Relaxed structures from a DFT study of the C54 TiSi2(001) / about 10 Å of melt-quenched TaN / C54 TiSi2(001) junction

They can include metastable forms and reference structures, such as a clean host or a free molecule. Learned potentials proposed many of the starting structures, and made any amorphous part.

One of the parted halves (N33Si48Ta33Ti24), relaxed in r2SCAN with the first 24 atoms held:
138
Lattice="9.515 0 0 4.7149 8.2647 0 0 0 43" pbc="T T F"
Ti 2.391 0.346 33.961
Ti 7.148 0.346 33.961
Si 4.792 1.741 33.961
Si 9.55 1.741 33.961
Si 2.347 3.084 33.961
Si 7.105 3.084 33.961
Ti 4.748 4.479 33.961
Ti 9.506 4.479 33.961
Si 7.15 5.873 33.961
Si 11.907 5.873 33.961
Si 4.705 7.216 33.961
Si 9.462 7.216 33.961
Si 1.168 1.018 36.091
Si 5.926 1.018 36.091
Ti 3.57 2.412 36.091
Ti 8.327 2.412 36.091
Si 5.971 3.807 36.091
Si 10.728 3.807 36.091
Si 3.526 5.15 36.091
Si 8.283 5.15 36.091
Ti 5.927 6.545 36.091
Ti 10.685 6.545 36.091
Si 8.328 7.939 36.091
Si 13.086 7.939 36.091
Si 5.115 7.882 14.044
Si 3.285 0.23 14.753
Si 8.15 3.399 14.79
Si 8.359 1.082 15.022
Si 3.765 4.207 14.953
Si 10.83 4.421 15.034
Ti 1.362 1.861 15.1
Ti 8.861 6.088 15.117
Si 10.364 8.205 15.05
Ti 12.461 6.682 15.245
Si 5.67 5.895 15.38
Ti 5.631 2.48 15.646
N 2.58 0.747 16.427
N 4.003 3.352 16.525
N 10.553 3.487 16.538
Ta 5.181 8.12 16.819
Ta 7.186 4.539 16.946
N 8.776 5.903 17.084
Ta 7.003 0.322 17.211
N 12.796 6.816 17.203
N 6.716 2.421 17.291
Ta 8.824 7.917 17.38
Ta 8.919 2.395 17.454
Ta 4.375 5.128 17.63
Ta 2.41 2.581 17.774
N 0.961 1.184 18.416
Ta 9.879 4.849 18.502
N 6.126 4.472 18.726
N 12.062 4.515 18.709
N 10.492 8.133 18.749
N 3.968 2.055 18.978
N 7.791 7.544 19.081
Ta 5.914 2.401 19.252
Ta 11.975 6.565 19.254
N 7.913 1.92 19.503
N 4.567 6.402 19.56
Ta 9.184 0.244 19.684
Ta 6.625 6.121 19.876
Ta 2.362 0.963 20.034
N 8.745 5.207 20.193
Ta 9.484 7.378 20.359
Ta 3.279 3.6 20.483
Ta 8.916 3.062 20.832
N 5.23 3.037 21.137
N 12.246 7.526 21.141
N 10.061 1.328 21.257
Ta 4.212 6.035 21.649
N 2.897 1.891 21.898
N 6.293 5.815 21.865
Ta 4.748 1.227 22.173
Ta 8.447 5.544 22.26
N 7.661 2.149 22.352
N 2.844 4.764 22.402
Ta 8.638 0.391 22.626
Ta 6.401 3.672 22.636
Ta 6.609 8.251 22.551
Ta 11.07 3.285 22.722
Ta 10.933 6.829 22.99
N 13.075 6.951 23.746
N 5.563 0.44 23.84
N 10.22 1.304 23.878
N 7.925 4.447 23.976
N 5.166 4.242 24.168
Ta 8.498 2.485 24.343
N 6.741 7.143 24.32
Ta 3.428 5.094 24.631
Ta 8.662 7.812 24.857
Ta 5.38 2.33 25.082
Ta 9.587 5.016 25.078
Ta 1.894 2.395 25.24
Ta 6.641 5.39 25.289
N 10.728 6.629 25.283
Ta 7.048 0.15 25.404
Ta 4.972 7.976 25.358
N 3.635 1.471 25.593
N 9.66 3.168 26.089
N 4.7 5.932 26.094
N 2.643 4.144 26.459
Ti 8.287 2.359 27.414
Si 8.17 5.408 27.403
Ti 10.613 6.619 27.432
Si 1.323 0.879 27.491
Si 5.889 1.064 27.529
Si 5.908 3.681 27.475
Si 10.587 3.887 27.499
Si 3.809 5.071 27.547
Ti 3.55 2.44 27.552
Si 8.272 7.945 27.597
Si 13.03 7.984 27.603
Ti 5.872 6.564 27.712
Ti 10.718 2.424 29.626
Si 8.371 3.837 29.567
Ti 13.062 6.515 29.649
Si 3.542 1.005 29.713
Si 8.314 1.032 29.664
Ti 5.967 2.405 29.701
Si 3.594 3.807 29.707
Si 5.892 5.08 29.705
Si 10.653 5.187 29.657
Ti 8.29 6.529 29.704
Si 10.705 7.936 29.668
Si 5.959 7.971 29.756
Ti 4.779 0.348 31.824
Ti 9.518 0.354 31.832
Si 7.192 1.748 31.818
Si 2.409 1.753 31.812
Si 4.719 3.082 31.824
Si 9.464 3.076 31.774
Ti 7.151 4.469 31.816
Ti 11.876 4.482 31.816
Si 4.786 5.878 31.813
Si 9.553 5.884 31.817
Si 7.082 7.21 31.836
Si 11.84 7.207 31.799
